Relaxed surfaces of Sr2Mg12Pd7 (P-6)

Miller indices refer to the conventional cell with roughly a = 11.1 Å, c = 4.1 Å. A slab's termination, or an adsorbate's site, needn't be the most stable one. Unless it was free, the lattice is the bulk crystal's, which may come from another functional.

A (12-31) slab (48 Mg, 28 Pd and 8 Sr atoms), relaxed in r2SCAN+rVV10 with the first 40 atoms held:
84
Lattice="11.6063 0 0 -2.024 13.5368 0 0 0 25.2611" pbc="T T F"
Pd 8.071 6.391 10.636
Mg 3.215 5.847 10.673
Pd 4.654 8.117 10.747
Mg 7.169 3.628 10.775
Pd 0.585 10.292 10.755
Mg -1.08 7.929 10.904
Mg 10.088 4.84 11.123
Sr 3.779 11.373 11.086
Mg 9.691 1.822 11.247
Mg 4.896 1.206 11.326
Mg 0.455 12.914 11.339
Mg 9.725 10.961 11.436
Mg 7.111 12.384 11.414
Sr 1.512 2.818 11.537
Mg 7.273 9.025 11.58
Pd 0.755 6.036 11.85
Mg 2.11 8.402 11.872
Pd 4.641 3.844 11.963
Mg 5.91 6.19 12.052
Pd 9.477 13.521 12.151
Pd 8.879 3.582 13.11
Pd 9.582 9.209 13.341
Mg 4.727 8.665 13.378
Mg 8.681 6.446 13.48
Pd 6.165 10.935 13.452
Pd 2.096 13.11 13.46
Mg 0.431 10.748 13.609
Sr 7.315 0.654 13.791
Mg -0.006 7.659 13.829
Mg 3.991 2.195 14.044
Mg 6.408 4.024 14.031
Mg -0.403 4.64 13.952
Mg 1.654 0.242 14.141
Mg 10.647 1.666 14.119
Sr 3.023 5.636 14.242
Mg 8.784 11.843 14.285
Pd 2.267 8.854 14.555
Mg 3.621 11.22 14.577
Pd 6.153 6.662 14.668
Mg 7.422 9.009 14.757
Mg 1.728 3.001 7.95
Pd 3.817 11.423 8.053
Pd 6.66 3.71 8.212
Pd 3.126 5.332 8.172
Mg 5.601 0.699 8.332
Mg 8.622 2.06 8.326
Mg 8.993 5.111 8.341
Sr 2.234 8.49 8.326
Pd -1.003 7.347 8.406
Mg 6.157 12.473 8.51
Mg 8.192 8.156 8.641
Mg -1.095 9.994 8.604
Mg 1.35 11.994 8.647
Mg 5.602 9.575 8.741
Sr -2.013 13.535 8.888
Mg 5.738 6.164 8.955
Mg 0.628 5.487 9.123
Pd 10.87 3.163 9.153
Pd 3.077 1.028 9.273
Mg 4.368 3.37 9.31
Pd 7.977 10.696 9.41
Pd 7.424 0.752 10.331
Pd 1.385 2.77 15.016
Pd 10.416 6.386 15.815
Pd -0.586 12.013 16.003
Pd 5.695 2.378 16.086
Mg 10.146 9.313 16.064
Mg 6.245 11.453 16.119
Pd 9.655 0.199 16.157
Mg 2.037 13.506 16.196
Sr 8.86 3.427 16.425
Mg 1.453 10.53 16.64
Mg 1.103 7.471 16.671
Mg 0.552 1 16.806
Mg 0.616 4.589 16.809
Mg 5.52 4.975 16.758
Mg 8.04 6.942 16.761
Mg 3.252 3.017 16.935
Sr 4.573 8.479 17.032
Pd 3.794 11.673 17.107
Pd 7.685 9.523 17.24
Mg 7.11 0.438 17.265
Pd 2.997 5.669 17.256
Mg 8.911 11.818 17.534

A (0001) slab (36 Mg, 21 Pd and 6 Sr atoms), relaxed in r2SCAN+rVV10 with the first 21 atoms held:
63
Lattice="10.8241 0 0 -5.412 9.3739 0 0 0 25.8717" pbc="T T F"
Sr 0 0 11.889
Mg 7.576 1.699 11.889
Mg 3.095 1.964 11.889
Pd 5.412 3.125 11.889
Mg -0.98 3.625 11.889
Pd 1.748 4.239 11.889
Pd -2.615 5.74 11.889
Mg 5.565 5.711 11.889
Mg 2.763 6.713 11.889
Mg -1.783 8.41 11.889
Pd 0.866 8.768 11.889
Pd 2.545 0.403 13.983
Mg 5.256 1.111 13.983
Pd 9.203 2.003 13.983
Mg 1.016 2.72 13.983
Mg 7.234 3.996 13.983
Mg 3.746 4.267 13.983
Sr 0 6.249 13.983
Pd 4.488 6.968 13.983
Mg -3.564 7.134 13.983
Mg 2.548 8.894 13.983
Mg -0.928 3.73 7.623
Mg 2.646 6.705 7.623
Mg -1.718 8.313 7.623
Sr 0 0 7.711
Mg 7.217 1.864 7.786
Mg 3.418 2.192 7.786
Pd 1.696 4.227 7.795
Mg 5.601 5.318 7.786
Pd -2.6 5.791 7.795
Pd 0.903 8.73 7.795
Pd 5.412 3.125 9.178
Pd 2.539 0.398 9.615
Pd 9.21 1.999 9.615
Pd 4.488 6.976 9.615
Mg 0.994 2.668 9.766
Sr 0 6.249 9.774
Mg -3.599 7.179 9.766
Mg 2.604 8.901 9.766
Mg 5.197 0.65 9.867
Mg 7.663 4.176 9.867
Mg 3.376 4.548 9.867
Sr 0 0 16.09
Mg 7.595 1.626 16.052
Mg 3.022 1.983 16.052
Pd 5.412 3.125 16.058
Mg -1.009 3.613 16.088
Mg 5.618 5.765 16.052
Mg 2.787 6.693 16.088
Mg -1.778 8.441 16.088
Pd 1.628 4.234 16.21
Pd -2.559 5.847 16.21
Pd 0.931 8.667 16.21
Mg 5.23 1.084 17.886
Mg 7.271 3.987 17.886
Mg 3.736 4.303 17.886
Pd 2.623 0.433 18.119
Pd 9.138 2.055 18.119
Sr 0 6.249 18.142
Pd 4.476 6.886 18.119
Mg 0.956 2.541 18.239
Mg -3.69 7.275 18.239
Mg 2.733 8.932 18.239

A (12-31) slab (48 Mg, 28 Pd and 8 Sr atoms), relaxed in r2SCAN+rVV10 with the first 33 atoms held:
84
Lattice="11.6063 0 0 -2.024 13.5368 0 0 0 25.9899" pbc="T T F"
Mg 1.108 7.459 11.016
Mg 5.503 5.013 11.108
Mg 7.919 6.842 11.095
Mg 3.166 3.06 11.206
Mg 0.553 4.484 11.183
Mg 0.714 1.125 11.35
Sr 4.535 8.455 11.307
Mg 7.157 0.501 11.642
Pd 3.779 11.673 11.62
Pd 7.664 9.48 11.733
Mg 8.933 11.827 11.822
Pd 2.918 5.62 11.92
Pd 0.296 9.219 12.88
Mg 9.774 0.764 13.148
Pd 3.023 1.309 13.11
Pd -0.394 3.035 13.222
Pd 7.144 5.21 13.229
Mg 0.098 12.083 13.25
Mg 5.479 2.847 13.378
Sr 10.338 6.291 13.561
Mg 3.017 13.295 13.598
Mg 2.62 10.277 13.722
Mg 7.014 7.831 13.814
Mg 9.431 9.66 13.8
Mg 4.678 5.878 13.911
Mg 2.064 7.302 13.888
Sr 6.047 11.273 14.012
Mg 2.225 3.943 14.055
Pd 7.314 0.954 14.325
Mg 8.669 3.319 14.347
Pd 9.176 12.298 14.438
Mg 0.863 1.108 14.527
Pd 4.43 8.438 14.626
Mg 4.776 8.576 7.693
Pd 6.136 10.962 7.953
Mg 8.664 6.623 8.092
Mg 0.046 7.671 8.094
Pd 9.676 9.325 8.059
Mg 0.401 10.703 8.104
Sr 7.196 0.447 8.158
Mg 1.632 0.273 8.294
Mg -0.46 4.554 8.291
Mg 3.947 2.053 8.357
Mg 6.445 4.141 8.364
Pd 1.977 12.893 8.423
Mg 10.675 1.614 8.565
Sr 3.04 5.602 8.649
Mg 8.737 11.812 8.719
Pd 2.294 8.756 8.919
Mg 3.666 11.024 8.884
Pd 6.15 6.655 9.017
Pd 1.388 2.794 9.148
Mg 7.353 9.051 9.129
Pd 10.44 6.348 10.092
Pd 5.678 2.418 10.338
Pd -0.538 12.101 10.295
Pd 9.637 0.203 10.466
Mg 6.215 11.469 10.493
Mg 10.188 9.227 10.633
Mg 3.942 0.088 10.847
Sr 8.808 3.468 10.928
Mg 1.508 10.515 10.866
Mg 3.584 1.373 15.641
Pd 1.812 11.993 15.572
Pd 4.533 4.15 15.815
Mg -0.246 3.526 15.933
Pd 1.128 5.814 15.936
Pd 8.714 8.016 15.861
Mg 7.103 5.618 15.971
Sr 0.278 9.065 16.202
Mg 6.541 2.628 16.476
Mg 3.615 6.694 16.524
Mg 3.658 10.254 16.524
Mg 8.52 10.622 16.53
Mg -0.554 12.57 16.531
Mg 6.25 8.698 16.66
Mg 3.951 13.235 16.656
Sr 9.637 0.591 16.804
Pd 8.89 3.791 16.865
Pd 1.313 1.619 17.024
Mg 10.175 6.081 17.023
Pd 5.986 11.377 16.998
Mg 2.46 3.936 17.372
Pd 4.381 2.059 17.821

A (21-31) slab (48 Mg, 28 Pd and 8 Sr atoms), relaxed in r2SCAN+rVV10 with the first 35 atoms held:
84
Lattice="11.6063 0 0 2.024 13.5368 0 0 0 25.9463" pbc="T T F"
Mg 4.616 13.113 11.111
Pd 8.688 8.952 11.236
Pd 10.488 12.964 11.305
Sr 8.583 5.636 11.388
Mg 6.929 10.951 11.413
Mg 11.008 0.563 11.543
Mg 8.391 2.079 11.745
Sr 12.874 10.618 11.839
Pd 10.851 3.263 11.886
Mg 5.696 3.471 12.032
Pd 1.216 7.239 12.087
Mg 5.845 0.297 12.178
Mg 2.926 4.908 12.229
Pd 3.536 2.064 12.29
Pd 5.454 6.104 12.396
Mg 3.687 8.177 12.491
Mg 9.542 10.987 12.836
Mg 10.498 8.124 13.11
Mg 11.612 5.306 13.426
Mg 4.592 10.934 13.368
Pd 2.951 13.061 13.478
Mg 1.08 2.395 13.816
Pd 7.177 11.77 13.941
Pd 6.953 2.246 14.01
Mg 3.393 0.232 14.118
Sr 7.071 8.455 14.094
Mg 9.496 3.381 14.248
Mg 6.88 4.897 14.45
Sr 11.363 13.437 14.544
Pd 9.339 6.081 14.591
Mg 4.184 6.289 14.737
Pd 11.311 10.058 14.793
Mg 4.333 3.115 14.883
Mg 1.414 7.726 14.934
Pd 2.024 4.882 14.995
Mg 1.978 2.693 7.848
Mg 7.582 5.356 8.006
Mg 5.129 13.346 7.974
Pd 5.951 7.507 8.261
Mg 8.443 8.176 8.64
Mg 6.078 10.326 8.581
Sr 10.072 2.879 8.731
Pd 10.059 6.066 8.716
Mg 2.946 11.36 8.841
Pd 12.12 10.211 8.931
Sr 2.777 7.742 9.034
Mg 11.986 12.808 9.033
Pd 0.783 0.535 9.065
Mg 7.142 0.658 9.221
Pd 2.846 4.338 9.633
Pd 7.025 12.793 9.63
Mg 4.476 2.066 9.68
Pd 7.014 3.273 9.699
Mg 5.222 5.332 9.727
Mg 9.493 11.037 9.658
Mg 11.036 8.137 10.15
Mg 12.058 5.287 10.319
Mg 6.114 8.106 10.715
Mg 1.488 2.446 10.765
Pd 4.425 10.212 10.758
Pd 3.973 8.935 15.189
Mg 2.226 10.982 15.175
Mg 5.952 0.311 15.614
Mg 8.983 10.972 15.838
Mg 1.113 0.226 16.064
Pd 10.992 2.331 16.132
Mg 10.086 8.15 16.19
Mg 11.193 5.151 16.437
Pd 3.595 1.131 16.603
Pd 5.455 5.078 16.734
Mg 1.747 2.991 16.922
Mg 7.899 6.276 16.915
Sr 5.604 11.368 16.935
Pd 7.709 8.94 17.043
Sr 7.881 2.699 17.181
Mg 5.376 7.716 17.209
Pd 9.966 12.993 17.219
Mg 2.805 5.925 17.376
Pd 12.263 7.511 17.408
Mg 11.62 10.728 17.385
Mg 2.659 9.12 17.573
Pd 2.452 11.754 17.64
Mg 10.374 0.283 17.828
Mg 4.47 3.115 18.099

A (20-21) slab (48 Mg, 28 Pd and 8 Sr atoms), relaxed in r2SCAN+rVV10 with the first 33 atoms held:
84
Lattice="10.8241 0 0 5.412 12.5718 0 0 0 27.8621" pbc="T T F"
Mg 11.84 11.797 11.673
Mg 12.672 5.308 11.856
Sr 10.824 8.373 11.925
Pd 9.901 5.184 11.966
Pd 7.16 1.754 12.223
Pd 9.203 11.262 12.152
Pd 6.279 7.922 12.328
Sr 5.412 4.648 12.445
Mg 4.432 1.296 12.632
Mg 3.629 7.655 12.567
Mg 5.256 10.597 12.746
Pd 10.824 0.923 12.966
Pd 13.369 10.069 13.218
Mg 8.507 0.057 13.739
Mg 8.175 6.39 13.698
Mg 9.158 3.17 13.766
Mg 7.96 9.411 13.806
Mg 1.822 2.968 13.946
Mg 7.576 12.431 13.916
Pd 2.797 5.664 14.346
Mg 10.977 5.642 14.365
Mg 6.428 2.017 14.797
Mg 12.672 8.099 14.979
Sr 10.824 11.165 15.048
Pd 9.901 7.975 15.089
Pd 3.791 1.482 15.275
Pd 7.16 4.545 15.346
Pd 6.279 10.713 15.451
Sr 5.412 7.439 15.568
Mg 14.453 10.446 15.69
Mg 4.432 4.087 15.756
Mg 10.668 0.817 15.869
Pd 10.824 3.714 16.089
Mg 7.194 9.411 7.999
Mg 15.618 12.245 8.169
Mg 11.95 9.055 8.553
Pd 7.483 11.934 8.639
Mg 1.656 1.997 8.684
Sr 10.719 5.508 8.818
Pd 9.829 2.202 8.954
Pd 9.388 8.415 9.126
Pd 12.688 11.647 9.188
Sr 5.572 1.839 9.261
Mg 3.585 4.876 9.445
Mg 9.903 11.072 9.372
Pd 6.214 5.027 9.493
Mg 5.122 7.61 9.817
Pd 5.477 10.435 9.905
Pd 13.272 7.234 10.084
Mg 8.204 3.593 10.57
Mg 7.947 6.649 10.608
Mg 13.914 9.831 10.579
Mg 9.152 0.392 10.809
Mg 7.701 9.624 10.827
Mg 1.739 0.122 11.036
Pd 2.8 2.821 11.032
Mg 10.993 2.857 11.209
Pd 7.995 0.231 16.484
Mg 9.036 5.94 16.705
Mg 8.473 2.835 16.81
Mg 8.236 9.217 16.777
Mg 12.564 5.732 16.869
Mg 7.973 12.257 16.933
Mg 2.212 2.702 17.047
Mg 11.056 8.444 17.511
Pd 13.723 8.338 17.577
Mg 6.387 4.772 17.947
Sr 5.483 1.409 18.242
Mg 12.655 10.795 18.223
Pd 9.873 10.814 18.263
Pd 3.651 4.628 18.39
Pd 7.315 7.308 18.422
Sr 5.522 10.317 18.586
Pd 1.027 1.085 18.712
Mg 10.585 3.784 18.833
Mg 9.222 0.862 18.876
Pd 10.229 6.484 18.961
Mg 4.779 6.954 19.038
Pd 7.994 3.171 19.317
Mg 12.73 6.497 19.615
Mg 9.042 8.805 19.769
Mg 8.28 12.16 19.918
Mg 2.529 2.875 20.007
Mg 8.176 5.621 20.228
